Relaxed surfaces of Hf2Pt3Zn (P4mm)

Miller indices refer to the conventional cell with roughly a = 3.5 Å, c = 8.5 Å. A slab's termination, or an adsorbate's site, needn't be the most stable one. Unless it was free, the lattice is the bulk crystal's, which may come from another functional.

A (110) slab (6 Hf, 9 Pt and 3 Zn atoms), relaxed in r2SCAN:
18
Lattice="4.9084 0 0 0 8.4901 0 0 0 19.9084" pbc="T T F"
Zn 2.454 6.922 7.373
Hf 0 0.023 7.474
Pt 2.454 1.118 7.565
Pt 0 2.82 7.624
Hf 2.454 4.076 7.585
Pt 0 5.735 7.71
Pt 0 1.056 9.954
Pt 2.454 2.822 9.954
Hf 0 4.077 9.954
Pt 2.454 5.662 9.954
Zn 0 6.926 9.954
Hf 2.454 8.454 9.954
Pt 0 5.735 12.198
Pt 2.454 1.118 12.343
Pt 0 2.82 12.284
Hf 2.454 4.076 12.323
Hf 0 0.023 12.435
Zn 2.454 6.922 12.535

A (110) slab with C added as an adsorbate (1 C, 12 Hf, 18 Pt and 6 Zn atoms), relaxed in r2SCAN with the first 24 atoms held:
37
Lattice="4.9084 8.4901 0 -4.9084 8.4901 0 0 0 19.9084" pbc="T T F"
Zn -2.454 6.922 6.123
Zn 2.454 6.922 6.123
Hf 0 0.023 6.224
Hf 0 8.513 6.224
Pt -2.454 9.608 6.315
Pt 2.454 9.608 6.315
Hf -2.454 12.566 6.335
Hf 2.454 12.566 6.335
Pt 0 2.82 6.374
Pt 0 11.31 6.374
Pt 0 5.735 6.46
Pt 0 14.226 6.46
Pt 0 1.056 8.704
Hf 0 4.077 8.704
Pt -2.454 5.662 8.704
Pt 2.454 5.662 8.704
Zn 0 6.926 8.704
Hf -2.454 8.454 8.704
Hf 2.454 8.454 8.704
Pt 0 9.546 8.704
Pt -2.454 11.312 8.704
Pt 2.454 11.312 8.704
Hf 0 12.568 8.704
Zn 0 15.416 8.704
Pt -0.008 11.254 11.02
Pt 0.011 14.23 10.957
Pt 0.258 5.739 11.084
Pt -2.408 9.587 11.089
Pt 2.496 9.643 11.079
Hf -2.324 12.584 11.08
Hf 2.331 12.577 11.12
Pt 0.165 2.826 11.172
Zn -2.447 6.943 11.209
Hf -4.872 8.54 11.199
Hf 0.081 8.485 11.189
Zn 2.561 6.964 11.325
C -0.716 4.361 12.086

A (110) slab with C added as an adsorbate (1 C, 12 Hf, 18 Pt and 6 Zn atoms), relaxed in r2SCAN with the first 24 atoms held:
37
Lattice="4.9084 8.4901 0 -4.9084 8.4901 0 0 0 19.9084" pbc="T T F"
Zn -2.454 6.922 6.123
Zn 2.454 6.922 6.123
Hf 0 0.023 6.224
Hf 0 8.513 6.224
Pt -2.454 9.608 6.315
Pt 2.454 9.608 6.315
Hf -2.454 12.566 6.335
Hf 2.454 12.566 6.335
Pt 0 2.82 6.374
Pt 0 11.31 6.374
Pt 0 5.735 6.46
Pt 0 14.226 6.46
Pt 0 1.056 8.704
Hf 0 4.077 8.704
Pt -2.454 5.662 8.704
Pt 2.454 5.662 8.704
Zn 0 6.926 8.704
Hf -2.454 8.454 8.704
Hf 2.454 8.454 8.704
Pt 0 9.546 8.704
Pt -2.454 11.312 8.704
Pt 2.454 11.312 8.704
Hf 0 12.568 8.704
Zn 0 15.416 8.704
C 2.452 8.547 10.926
Pt -0.033 5.729 10.951
Pt 0.03 14.22 10.951
Pt 0.022 2.823 11.081
Pt -2.456 9.558 11.081
Pt -0.027 11.314 11.081
Hf -2.456 12.457 11.08
Hf 2.452 12.646 11.057
Hf 0.242 8.572 11.171
Hf 4.663 8.572 11.172
Zn -2.456 7.01 11.332
Zn 2.452 6.615 11.435
Pt 2.452 10.171 12.098

A (110) slab with C added as an adsorbate (1 C, 12 Hf, 18 Pt and 6 Zn atoms), relaxed in r2SCAN with the first 24 atoms held:
37
Lattice="4.9084 8.4901 0 -4.9084 8.4901 0 0 0 19.9084" pbc="T T F"
Zn -2.454 6.922 6.123
Zn 2.454 6.922 6.123
Hf 0 0.023 6.224
Hf 0 8.513 6.224
Pt -2.454 9.608 6.315
Pt 2.454 9.608 6.315
Hf -2.454 12.566 6.335
Hf 2.454 12.566 6.335
Pt 0 2.82 6.374
Pt 0 11.31 6.374
Pt 0 5.735 6.46
Pt 0 14.226 6.46
Pt 0 1.056 8.704
Hf 0 4.077 8.704
Pt -2.454 5.662 8.704
Pt 2.454 5.662 8.704
Zn 0 6.926 8.704
Hf -2.454 8.454 8.704
Hf 2.454 8.454 8.704
Pt 0 9.546 8.704
Pt -2.454 11.312 8.704
Pt 2.454 11.312 8.704
Hf 0 12.568 8.704
Zn 0 15.416 8.704
Pt -0.48 5.673 10.871
Pt -0.005 2.854 11.043
Pt -0.169 11.364 11.037
Pt -0.017 14.266 10.973
Hf 2.324 4.353 11.112
Pt -2.337 9.588 11.104
Pt 2.487 9.688 11.085
Hf 2.289 12.505 11.087
Hf -4.81 8.656 11.187
Zn -2.581 6.984 11.294
Hf 0.139 8.404 11.274
Zn 2.823 7.175 11.731
C 1.113 6.296 11.761

A (110) slab (12 Hf, 18 Pt and 6 Zn atoms), relaxed in r2SCAN with the first 24 atoms held:
36
Lattice="4.9084 8.4901 0 -4.9084 8.4901 0 0 0 19.9084" pbc="T T F"
Zn -2.454 6.922 6.123
Zn 2.454 6.922 6.123
Hf 0 0.023 6.224
Hf 0 8.513 6.224
Pt -2.454 9.608 6.315
Pt 2.454 9.608 6.315
Hf -2.454 12.566 6.335
Hf 2.454 12.566 6.335
Pt 0 2.82 6.374
Pt 0 11.31 6.374
Pt 0 5.735 6.46
Pt 0 14.226 6.46
Pt 0 1.056 8.704
Hf 0 4.077 8.704
Pt -2.454 5.662 8.704
Pt 2.454 5.662 8.704
Zn 0 6.926 8.704
Hf -2.454 8.454 8.704
Hf 2.454 8.454 8.704
Pt 0 9.546 8.704
Pt -2.454 11.312 8.704
Pt 2.454 11.312 8.704
Hf 0 12.568 8.704
Zn 0 15.416 8.704
Pt 0 5.732 10.949
Pt 0 14.222 10.949
Pt 0 2.82 11.03
Pt 0 11.31 11.03
Pt -2.454 9.606 11.094
Pt 2.454 9.607 11.094
Hf -2.454 12.57 11.075
Hf 2.454 12.57 11.075
Hf 0 0.02 11.186
Hf 0 8.51 11.186
Zn -2.454 6.922 11.279
Zn 2.454 6.922 11.28

A (110) slab with O added as an adsorbate (12 Hf, 1 O, 18 Pt and 6 Zn atoms), relaxed in r2SCAN with the first 24 atoms held:
37
Lattice="4.9084 8.4901 0 -4.9084 8.4901 0 0 0 19.9084" pbc="T T F"
Zn -2.454 6.922 6.123
Zn 2.454 6.922 6.123
Hf 0 0.023 6.224
Hf 0 8.513 6.224
Pt -2.454 9.608 6.315
Pt 2.454 9.608 6.315
Hf -2.454 12.566 6.335
Hf 2.454 12.566 6.335
Pt 0 2.82 6.374
Pt 0 11.31 6.374
Pt 0 5.735 6.46
Pt 0 14.226 6.46
Pt 0 1.056 8.704
Hf 0 4.077 8.704
Pt -2.454 5.662 8.704
Pt 2.454 5.662 8.704
Zn 0 6.926 8.704
Hf -2.454 8.454 8.704
Hf 2.454 8.454 8.704
Pt 0 9.546 8.704
Pt -2.454 11.312 8.704
Pt 2.454 11.312 8.704
Hf 0 12.568 8.704
Zn 0 15.416 8.704
Pt 0.015 14.227 10.932
Pt -0.087 2.791 10.998
Pt -0.324 5.711 10.999
Pt -0.093 11.313 11.039
Pt -2.493 9.618 11.098
Pt 2.391 9.61 11.103
Hf 2.357 12.567 11.08
Hf -0.017 0.063 11.18
Hf 2.358 4.145 11.16
Hf -0.082 8.535 11.186
Zn -2.563 6.954 11.339
Zn 2.559 7.002 11.297
O 1.563 5.604 12.207

A (110) slab with O added as an adsorbate (12 Hf, 1 O, 18 Pt and 6 Zn atoms), relaxed in r2SCAN with the first 24 atoms held:
37
Lattice="4.9084 8.4901 0 -4.9084 8.4901 0 0 0 19.9084" pbc="T T F"
Zn -2.454 6.922 6.123
Zn 2.454 6.922 6.123
Hf 0 0.023 6.224
Hf 0 8.513 6.224
Pt -2.454 9.608 6.315
Pt 2.454 9.608 6.315
Hf -2.454 12.566 6.335
Hf 2.454 12.566 6.335
Pt 0 2.82 6.374
Pt 0 11.31 6.374
Pt 0 5.735 6.46
Pt 0 14.226 6.46
Pt 0 1.056 8.704
Hf 0 4.077 8.704
Pt -2.454 5.662 8.704
Pt 2.454 5.662 8.704
Zn 0 6.926 8.704
Hf -2.454 8.454 8.704
Hf 2.454 8.454 8.704
Pt 0 9.546 8.704
Pt -2.454 11.312 8.704
Pt 2.454 11.312 8.704
Hf 0 12.568 8.704
Zn 0 15.416 8.704
Pt -0.175 5.735 10.933
Pt 0.175 14.225 10.933
Pt 0.004 2.821 11.019
Pt -0.004 11.311 11.019
Pt -2.454 9.598 11.102
Pt 2.454 9.595 11.11
Hf 2.454 12.581 11.065
Hf -4.881 8.533 11.173
Hf -0.027 8.533 11.173
Hf -2.454 12.627 11.25
Zn -2.454 6.956 11.35
Zn 2.454 6.98 11.365
O 2.454 5.494 12.557

A (110) slab with O added as an adsorbate (12 Hf, 1 O, 18 Pt and 6 Zn atoms), relaxed in r2SCAN with the first 24 atoms held:
37
Lattice="4.9084 8.4901 0 -4.9084 8.4901 0 0 0 19.9084" pbc="T T F"
Zn -2.454 6.922 6.123
Zn 2.454 6.922 6.123
Hf 0 0.023 6.224
Hf 0 8.513 6.224
Pt -2.454 9.608 6.315
Pt 2.454 9.608 6.315
Hf -2.454 12.566 6.335
Hf 2.454 12.566 6.335
Pt 0 2.82 6.374
Pt 0 11.31 6.374
Pt 0 5.735 6.46
Pt 0 14.226 6.46
Pt 0 1.056 8.704
Hf 0 4.077 8.704
Pt -2.454 5.662 8.704
Pt 2.454 5.662 8.704
Zn 0 6.926 8.704
Hf -2.454 8.454 8.704
Hf 2.454 8.454 8.704
Pt 0 9.546 8.704
Pt -2.454 11.312 8.704
Pt 2.454 11.312 8.704
Hf 0 12.568 8.704
Zn 0 15.416 8.704
Pt 0 5.657 10.942
Pt 0 14.222 10.942
Pt 0 2.795 11.023
Pt 0 11.323 11.002
Pt -2.477 9.579 11.055
Pt 2.477 9.579 11.055
Hf -2.452 12.563 11.072
Hf 2.452 12.563 11.072
Hf 0 0.005 11.184
Zn -2.447 6.913 11.24
Zn 2.447 6.913 11.24
Hf 0 8.48 11.663
O 0 8.651 13.422

A (110) slab (8 Hf, 12 Pt and 4 Zn atoms), relaxed in r2SCAN:
24
Lattice="4.9084 0 0 0 8.4901 0 0 0 22.3627" pbc="T T F"
Zn 2.454 6.916 7.307
Hf 0 0.015 7.526
Pt 2.454 1.121 7.47
Hf 2.454 4.084 7.562
Pt 0 2.833 7.659
Pt 0 5.755 7.772
Pt 2.454 5.682 9.826
Hf 2.454 8.472 9.835
Pt 2.454 2.814 9.933
Pt 0 1.076 10.008
Hf 0 4.083 9.999
Zn 0 6.902 10.078
Zn 2.454 6.902 12.285
Pt 2.454 1.076 12.355
Pt 0 2.814 12.43
Hf 2.454 4.083 12.363
Pt 0 5.682 12.536
Hf 0 8.472 12.528
Pt 2.454 5.755 14.591
Pt 2.454 2.833 14.704
Hf 2.454 0.015 14.837
Hf 0 4.084 14.8
Pt 0 1.121 14.893
Zn 0 6.916 15.056

A (110) slab with C added as an adsorbate (1 C, 16 Hf, 24 Pt and 8 Zn atoms), relaxed in r2SCAN with the first 24 atoms held:
49
Lattice="4.9084 8.4901 0 -4.9084 8.4901 0 0 0 22.3627" pbc="T T F"
Zn -2.454 6.916 6.057
Zn 2.454 6.916 6.057
Pt -2.454 9.611 6.22
Pt 2.454 9.611 6.22
Hf 0 0.015 6.276
Hf 0 8.505 6.276
Hf -2.454 12.574 6.312
Hf 2.454 12.574 6.312
Pt 0 2.833 6.409
Pt 0 11.323 6.409
Pt 0 5.755 6.522
Pt 0 14.245 6.522
Pt -2.454 5.682 8.576
Pt 2.454 5.682 8.576
Hf -2.454 8.472 8.585
Hf 2.454 8.472 8.585
Hf 0 4.083 8.749
Pt -2.454 11.304 8.683
Pt 2.454 11.304 8.683
Hf 0 12.573 8.749
Pt 0 1.076 8.758
Zn 0 6.902 8.828
Pt 0 9.566 8.758
Zn 0 15.392 8.828
Zn -2.475 6.908 11.02
Zn 2.419 6.903 11.054
Pt -2.494 9.554 11.111
Pt 2.434 9.572 11.113
Hf -2.484 12.565 11.114
Hf 2.443 12.615 11.062
Pt -0.036 2.817 11.202
Pt 0.028 11.322 11.25
Pt -0.019 5.697 11.309
Hf -0.025 8.483 11.264
Hf 4.881 8.451 11.258
Pt -0.049 14.188 11.278
Pt -2.49 5.746 13.324
Pt 2.388 5.782 13.373
Pt -2.514 11.313 13.427
Pt 2.113 11.331 13.406
Pt 0.131 1.096 13.649
Hf -0.08 4.065 13.617
Hf -2.405 8.417 13.588
Hf 2.452 8.545 13.644
Pt -0.037 9.571 13.636
Hf -0.186 12.671 13.588
Zn 0.014 6.897 13.834
Zn -0.008 15.434 13.793
C 3.603 10.709 14.433

A (110) slab with C added as an adsorbate (1 C, 16 Hf, 24 Pt and 8 Zn atoms), relaxed in r2SCAN with the first 24 atoms held:
49
Lattice="4.9084 8.4901 0 -4.9084 8.4901 0 0 0 22.3627" pbc="T T F"
Zn -2.454 6.916 6.057
Zn 2.454 6.916 6.057
Pt -2.454 9.611 6.22
Pt 2.454 9.611 6.22
Hf 0 0.015 6.276
Hf 0 8.505 6.276
Hf -2.454 12.574 6.312
Hf 2.454 12.574 6.312
Pt 0 2.833 6.409
Pt 0 11.323 6.409
Pt 0 5.755 6.522
Pt 0 14.245 6.522
Pt -2.454 5.682 8.576
Pt 2.454 5.682 8.576
Hf -2.454 8.472 8.585
Hf 2.454 8.472 8.585
Hf 0 4.083 8.749
Pt -2.454 11.304 8.683
Pt 2.454 11.304 8.683
Hf 0 12.573 8.749
Pt 0 1.076 8.758
Zn 0 6.902 8.828
Pt 0 9.566 8.758
Zn 0 15.392 8.828
Zn -2.455 6.909 11.038
Zn 2.455 6.909 11.038
Pt 0 2.787 11.14
Pt -2.47 9.592 11.09
Pt 2.47 9.592 11.09
Pt 0 11.293 11.138
Hf -2.452 12.564 11.125
Hf 2.452 12.564 11.125
Pt 0 5.634 11.244
Hf 0 8.436 11.301
Pt 0 14.184 11.262
Hf 0 16.964 11.313
Pt -2.485 5.773 13.338
Pt 2.485 5.773 13.338
C 0 8.613 13.45
Hf 0 3.973 13.527
Pt -2.47 11.338 13.519
Pt 2.47 11.338 13.519
Hf 0 12.629 13.524
Hf -2.235 8.577 13.589
Hf 2.235 8.577 13.589
Pt 0 1.086 13.654
Zn 0 15.481 13.84
Zn 0 6.636 13.896
Pt 0 10.196 14.644

A (110) slab with C added as an adsorbate (1 C, 16 Hf, 24 Pt and 8 Zn atoms), relaxed in r2SCAN with the first 24 atoms held:
49
Lattice="4.9084 8.4901 0 -4.9084 8.4901 0 0 0 22.3627" pbc="T T F"
Zn -2.454 6.916 6.057
Zn 2.454 6.916 6.057
Pt -2.454 9.611 6.22
Pt 2.454 9.611 6.22
Hf 0 0.015 6.276
Hf 0 8.505 6.276
Hf -2.454 12.574 6.312
Hf 2.454 12.574 6.312
Pt 0 2.833 6.409
Pt 0 11.323 6.409
Pt 0 5.755 6.522
Pt 0 14.245 6.522
Pt -2.454 5.682 8.576
Pt 2.454 5.682 8.576
Hf -2.454 8.472 8.585
Hf 2.454 8.472 8.585
Hf 0 4.083 8.749
Pt -2.454 11.304 8.683
Pt 2.454 11.304 8.683
Hf 0 12.573 8.749
Pt 0 1.076 8.758
Zn 0 6.902 8.828
Pt 0 9.566 8.758
Zn 0 15.392 8.828
Zn -2.411 6.891 10.994
Zn 2.51 6.925 11.046
Pt 2.516 9.597 11.063
Hf -2.456 12.562 11.126
Hf 2.451 12.554 11.074
Pt 0.01 2.819 11.247
Pt 0.113 5.673 11.174
Pt -2.389 9.532 11.184
Pt 0.013 11.278 11.162
Pt -0.02 14.165 11.247
Hf -4.839 8.472 11.289
Hf 0.069 8.47 11.288
Pt -2.872 5.698 13.232
Pt 2.461 5.819 13.354
Pt 2.478 11.367 13.444
Pt -2.592 11.387 13.475
Hf -0.144 12.538 13.535
Hf -0.109 4.376 13.577
Hf 2.577 8.664 13.562
Pt 0.069 9.705 13.628
Pt 0.154 1.104 13.664
Hf -2.286 8.392 13.71
Zn -0.107 15.458 13.818
C -1.303 6.304 14.187
Zn 0.422 7.182 14.251

A (110) slab (16 Hf, 24 Pt and 8 Zn atoms), relaxed in r2SCAN with the first 24 atoms held:
48
Lattice="4.9084 8.4901 0 -4.9084 8.4901 0 0 0 22.3627" pbc="T T F"
Zn -2.454 6.916 6.057
Zn 2.454 6.916 6.057
Pt -2.454 9.611 6.22
Pt 2.454 9.611 6.22
Hf 0 0.015 6.276
Hf 0 8.505 6.276
Hf -2.454 12.574 6.312
Hf 2.454 12.574 6.312
Pt 0 2.833 6.409
Pt 0 11.323 6.409
Pt 0 5.755 6.522
Pt 0 14.245 6.522
Pt -2.454 5.682 8.576
Pt 2.454 5.682 8.576
Hf -2.454 8.472 8.585
Hf 2.454 8.472 8.585
Hf 0 4.083 8.749
Pt -2.454 11.304 8.683
Pt 2.454 11.304 8.683
Hf 0 12.573 8.749
Pt 0 1.076 8.758
Zn 0 6.902 8.828
Pt 0 9.566 8.758
Zn 0 15.392 8.828
Zn -2.455 6.901 11.034
Zn 2.455 6.901 11.034
Pt -2.454 9.566 11.106
Pt 2.454 9.566 11.106
Hf -2.454 12.571 11.111
Hf 2.454 12.571 11.111
Pt 0 2.813 11.181
Pt 0 11.303 11.181
Pt 0 5.68 11.284
Hf 0 8.474 11.275
Pt 0 14.17 11.284
Hf 0 16.964 11.276
Pt -2.454 5.756 13.341
Pt 2.454 5.756 13.341
Hf 0 4.079 13.55
Pt -2.454 11.321 13.452
Pt 2.454 11.321 13.452
Hf 0 12.569 13.55
Pt 0 1.124 13.643
Hf -2.454 8.505 13.586
Hf 2.454 8.505 13.586
Pt 0 9.614 13.643
Zn 0 6.916 13.797
Zn 0 15.406 13.797

A (110) slab with O added as an adsorbate (16 Hf, 1 O, 24 Pt and 8 Zn atoms), relaxed in r2SCAN with the first 24 atoms held:
49
Lattice="4.9084 8.4901 0 -4.9084 8.4901 0 0 0 22.3627" pbc="T T F"
Zn -2.454 6.916 6.057
Zn 2.454 6.916 6.057
Pt -2.454 9.611 6.22
Pt 2.454 9.611 6.22
Hf 0 0.015 6.276
Hf 0 8.505 6.276
Hf -2.454 12.574 6.312
Hf 2.454 12.574 6.312
Pt 0 2.833 6.409
Pt 0 11.323 6.409
Pt 0 5.755 6.522
Pt 0 14.245 6.522
Pt -2.454 5.682 8.576
Pt 2.454 5.682 8.576
Hf -2.454 8.472 8.585
Hf 2.454 8.472 8.585
Hf 0 4.083 8.749
Pt -2.454 11.304 8.683
Pt 2.454 11.304 8.683
Hf 0 12.573 8.749
Pt 0 1.076 8.758
Zn 0 6.902 8.828
Pt 0 9.566 8.758
Zn 0 15.392 8.828
Zn -2.433 6.91 11.02
Zn 2.433 6.91 11.02
Pt 0 2.799 11.128
Pt -2.443 9.577 11.097
Pt 2.443 9.577 11.097
Hf -2.482 12.576 11.119
Hf 2.482 12.576 11.119
Pt 0 14.139 11.149
Pt 0 11.291 11.172
Hf 0 8.456 11.329
Hf 0 16.968 11.261
Pt 0 5.685 11.434
Pt -2.619 5.788 13.286
Pt 2.619 5.788 13.286
Pt -2.454 11.336 13.452
Pt 2.454 11.336 13.452
Hf 0 12.592 13.506
Pt 0 1.135 13.635
Hf -2.487 8.537 13.569
Hf 2.487 8.537 13.569
Pt 0 9.612 13.671
Hf 0 4.16 13.775
Zn 0 15.432 13.821
Zn 0 6.981 13.976
O 0 5.457 15.13

A (110) slab with O added as an adsorbate (16 Hf, 1 O, 24 Pt and 8 Zn atoms), relaxed in r2SCAN with the first 24 atoms held:
49
Lattice="4.9084 8.4901 0 -4.9084 8.4901 0 0 0 22.3627" pbc="T T F"
Zn -2.454 6.916 6.057
Zn 2.454 6.916 6.057
Pt -2.454 9.611 6.22
Pt 2.454 9.611 6.22
Hf 0 0.015 6.276
Hf 0 8.505 6.276
Hf -2.454 12.574 6.312
Hf 2.454 12.574 6.312
Pt 0 2.833 6.409
Pt 0 11.323 6.409
Pt 0 5.755 6.522
Pt 0 14.245 6.522
Pt -2.454 5.682 8.576
Pt 2.454 5.682 8.576
Hf -2.454 8.472 8.585
Hf 2.454 8.472 8.585
Hf 0 4.083 8.749
Pt -2.454 11.304 8.683
Pt 2.454 11.304 8.683
Hf 0 12.573 8.749
Pt 0 1.076 8.758
Zn 0 6.902 8.828
Pt 0 9.566 8.758
Zn 0 15.392 8.828
Zn 2.608 6.9 11.016
Pt 0.096 2.809 11.147
Hf -2.344 4.085 11.095
Zn -2.269 6.901 11.057
Pt -2.328 9.577 11.109
Pt 2.576 9.571 11.068
Hf -2.366 12.565 11.122
Pt 0.107 11.315 11.186
Pt 0.159 5.68 11.286
Hf -4.779 8.486 11.267
Hf 0.123 8.472 11.29
Pt 0.225 14.196 11.285
Pt 2.601 5.772 13.31
Pt -2.602 5.734 13.389
Pt 2.493 11.287 13.403
Pt -2.413 11.331 13.48
Pt 0.097 1.146 13.643
Hf 0.025 4.145 13.625
Hf -2.396 8.546 13.582
Hf 2.576 8.548 13.555
Hf 0.033 12.573 13.552
Pt 0.08 9.619 13.655
Zn 0.025 15.436 13.834
Zn 0.256 6.997 13.865
O -0.82 5.581 14.679

A (110) slab with O added as an adsorbate (16 Hf, 1 O, 24 Pt and 8 Zn atoms), relaxed in r2SCAN with the first 24 atoms held:
49
Lattice="4.9084 8.4901 0 -4.9084 8.4901 0 0 0 22.3627" pbc="T T F"
Zn -2.454 6.916 6.057
Zn 2.454 6.916 6.057
Pt -2.454 9.611 6.22
Pt 2.454 9.611 6.22
Hf 0 0.015 6.276
Hf 0 8.505 6.276
Hf -2.454 12.574 6.312
Hf 2.454 12.574 6.312
Pt 0 2.833 6.409
Pt 0 11.323 6.409
Pt 0 5.755 6.522
Pt 0 14.245 6.522
Pt -2.454 5.682 8.576
Pt 2.454 5.682 8.576
Hf -2.454 8.472 8.585
Hf 2.454 8.472 8.585
Hf 0 4.083 8.749
Pt -2.454 11.304 8.683
Pt 2.454 11.304 8.683
Hf 0 12.573 8.749
Pt 0 1.076 8.758
Zn 0 6.902 8.828
Pt 0 9.566 8.758
Zn 0 15.392 8.828
Zn -2.454 6.904 11.021
Zn 2.454 6.944 11.121
Pt -2.454 9.562 11.078
Pt 2.454 9.589 11.052
Hf -2.454 12.592 11.11
Hf 2.454 12.556 11.105
Pt 0.015 2.816 11.179
Pt -0.015 11.306 11.179
Pt 0.008 5.682 11.286
Hf 0.038 8.478 11.287
Hf 4.87 8.478 11.287
Pt -0.008 14.172 11.286
Pt -2.454 5.749 13.323
Pt 2.454 5.678 13.367
Pt -2.454 11.308 13.43
Pt 2.454 11.32 13.425
Hf -0.013 4.081 13.543
Hf -2.454 8.486 13.548
Hf 0.013 12.572 13.543
Pt 0.037 1.113 13.607
Pt -0.037 9.603 13.607
Zn -0.007 6.91 13.775
Zn 0.007 15.4 13.775
Hf 2.454 8.475 14.093
O 2.454 8.666 15.851
